Relaxed structures: I4/mcm TiSb2(101) on I41/amd ScVO4(101)

1 cell of TiSb2(101) on 1 of ScVO4(101), with [1-1-1] along [1-1-1]; the film is strained by +3.3% and +1.5% in the plane and −1.9% along its normal. The learned potential PET-MAD placed the film on the substrate, for up to three pairs of terminations. DFT then relaxed up to 6 Å on each side of the interface, with the rest of the substrate held and the rest of the film rigid, and the same atoms of each slab alone.

The interface (32 O, 12 Sb, 8 Sc, 6 Ti and 8 V atoms), relaxed in r2SCAN+rVV10:
66
Lattice="5.6838 0 0 1.6461 5.4402 0 0 0 43.2" pbc="T T F"
O 5.568 2.417 6.597
O 3.918 4.631 6.6
Sc 1.305 0.971 6.842
O 6.919 5.14 7.111
O 2.872 2.129 7.295
V 4.252 3.157 7.365
O 1.099 0.815 8.848
V 7.021 5.213 8.757
O 4.392 3.26 9.096
O 3.98 0.384 9.511
O 1.516 3.7 9.509
Sc 2.608 1.938 9.822
Sc 5.363 3.982 10.924
O 2.27 0.042 11.295
O 0.699 2.161 11.295
O 3.551 2.635 11.525
O 6.862 5.093 12.012
V 0.901 0.668 12.078
V 3.743 2.778 13.213
O 5.111 3.793 13.279
O 1.092 0.811 13.766
O 3.934 1.29 14.024
O 2.374 3.392 14.024
Sc 6.584 4.887 14.348
Sc 2.096 1.556 15.483
O 6.306 3.051 15.807
O 4.747 5.152 15.807
O 0.258 0.192 16.065
O 3.57 2.65 16.552
V 4.938 3.665 16.618
V 0.45 0.334 17.753
O 1.818 1.35 17.819
O 5.087 3.758 18.334
O 4.749 0.928 18.542
O 2.296 4.285 18.547
Sc 3.302 2.438 18.892
Sc 6.111 4.519 19.979
O 2.973 0.516 20.271
O 1.48 2.732 20.287
O 4.26 2.981 20.79
O 0.187 0.24 21.012
V 1.63 1.213 21.044
O 5.804 4.339 22.397
V 4.457 3.275 22.456
O 1.782 1.325 22.689
Sc 0.052 0.023 23.086
O 3.132 4.031 23.154
O 4.801 1.879 23.555
Sb 1.91 1.192 25.54
Ti 4.778 1.901 25.539
Sb 6.375 4.476 25.951
Sb 3.345 3.85 27.099
Ti 3.368 0.746 27.85
Sb 0.517 1.591 28.18
Sb 6.204 4.183 29.538
Ti 3.399 5.008 29.877
Sb 3.413 2.071 30.307
Sb 5.901 1.323 31.631
Ti 1.872 3.833 32.069
Sb 4.724 4.681 32.443
Sb 3.078 1.823 33.741
Ti 5.915 2.626 34.114
Sb 1.891 4.997 34.819
Sb 4.618 4.405 36.067
Ti 4.469 1.571 36.181
Sb 1.582 2.162 36.585

The slab of I41/amd ScVO4(101) alone (32 O, 8 Sc and 8 V atoms), relaxed in r2SCAN+rVV10:
48
Lattice="5.6838 0 0 1.6461 5.4402 0 0 0 30.24" pbc="T T F"
O 5.568 2.417 6.797
O 3.918 4.631 6.8
Sc 1.305 0.971 7.042
O 6.919 5.14 7.312
O 2.872 2.129 7.495
V 4.252 3.157 7.565
O 1.099 0.815 9.048
V 7.021 5.213 8.957
O 4.392 3.26 9.296
O 3.98 0.384 9.711
O 1.516 3.7 9.71
Sc 2.608 1.938 10.022
Sc 5.363 3.982 11.124
O 2.27 0.042 11.495
O 0.699 2.161 11.495
O 3.551 2.635 11.725
O 6.862 5.093 12.212
V 0.901 0.668 12.278
V 3.743 2.778 13.413
O 5.111 3.793 13.479
O 1.092 0.811 13.966
O 3.934 1.29 14.224
O 2.374 3.392 14.224
Sc 6.584 4.887 14.548
Sc 2.096 1.556 15.683
O 6.306 3.051 16.007
O 4.747 5.152 16.007
O 0.258 0.192 16.265
O 3.57 2.65 16.752
V 4.938 3.665 16.818
V 0.45 0.334 17.953
O 1.818 1.35 18.019
O 5.096 3.783 18.523
O 4.755 0.949 18.731
O 2.286 4.277 18.73
Sc 3.314 2.46 19.12
Sc 6.067 4.504 20.198
O 3.05 0.617 20.523
O 1.472 2.741 20.523
O 4.278 3.177 20.933
O 0.247 0.183 21.179
V 1.651 1.227 21.275
V 4.423 3.284 22.661
O 5.809 4.311 22.727
O 1.753 1.303 22.921
Sc 0.041 0.031 23.194
O 4.743 1.802 23.421
O 3.1 4.02 23.422

The strained slab of I4/mcm TiSb2(101) alone (12 Sb and 6 Ti atoms), relaxed in r2SCAN+rVV10:
18
Lattice="5.6838 0 0 1.6461 5.4402 0 0 0 25.6" pbc="T T F"
Sb 2.011 1.085 7.154
Ti 4.755 1.715 7.568
Sb 6.27 4.345 7.757
Sb 3.283 3.754 8.909
Ti 3.305 0.691 9.661
Sb 0.474 1.498 10.013
Sb 6.157 4.11 11.335
Ti 3.331 4.931 11.711
Sb 3.344 1.998 12.141
Sb 5.831 1.25 13.464
Ti 1.803 3.76 13.903
Sb 4.655 4.608 14.276
Sb 3.009 1.75 15.575
Ti 5.846 2.553 15.948
Sb 1.822 4.924 16.652
Sb 4.549 4.332 17.901
Ti 4.4 1.498 18.015
Sb 1.513 2.089 18.418
